Relaxed crystal structures

LaAsO3 (P21/m), relaxed in r2SCAN:
{"group": "P2_1/m", "cell": {"a": 4.444, "b": 5.321, "c": 6.231, "beta": 105.59}, "sites": [["La", "2e", 0.1629, 0.25, 0.2966], ["As", "2e", 0.4223, 0.25, 0.8532], ["O", "2e", 0.8272, 0.25, 0.8797], ["O", "4f", 0.3071, 0.0031, 0.6581]]}

LiLa4AuO8 (Cmmm), relaxed in r2SCAN:
{"group": "Cmmm", "cell": {"a": 5.753, "b": 12.485, "c": 5.753}, "sites": [["Li", "2a", 0, 0, 0], ["La", "4i", 0, 0.351, 0], ["La", "4j", 0, 0.1496, 0.5], ["Au", "2c", 0.5, 0, 0.5], ["O", "8m", 0.25, 0.25, 0.2493], ["O", "8o", 0.2525, 0, 0.2526]]}

Ca4LaO(BO3)3 (Cm), relaxed in r2SCAN:
{"group": "Cm", "cell": {"a": 8.148, "b": 16.047, "c": 3.628, "beta": 101.4}, "sites": [["La", "2a", -0.0115, 0, -0.0102], ["Ca", "4b", 0.1353, 0.3856, 0.3246], ["Ca", "4b", 0.264, 0.1814, 0.6628], ["B", "2a", 0.3765, 0, 0.701], ["B", "4b", 0.9481, 0.1958, 0.0823], ["O", "2a", 0.8088, 0, 0.4065], ["O", "4b", 0.4613, 0.9252, 0.7493], ["O", "2a", 0.2036, 0, 0.6037], ["O", "4b", 0.0907, 0.1485, 0.0877], ["O", "4b", 0.9573, 0.2707, 0.2699], ["O", "4b", 0.7954, 0.1687, 0.8833]]}
